Relaxed crystal structures

Cu2MgGeTe4 (I-42m), relaxed in r2SCANh:
{"group": "I-42m", "cell": {"a": 6.165, "c": 11.93}, "sites": [["Cu", "4d", 0, 0.5, 0.25], ["Mg", "2a", 0, 0, 0], ["Ge", "2b", 0, 0, 0.5], ["Te", "8i", 0.2367, 0.2367, 0.365]]}
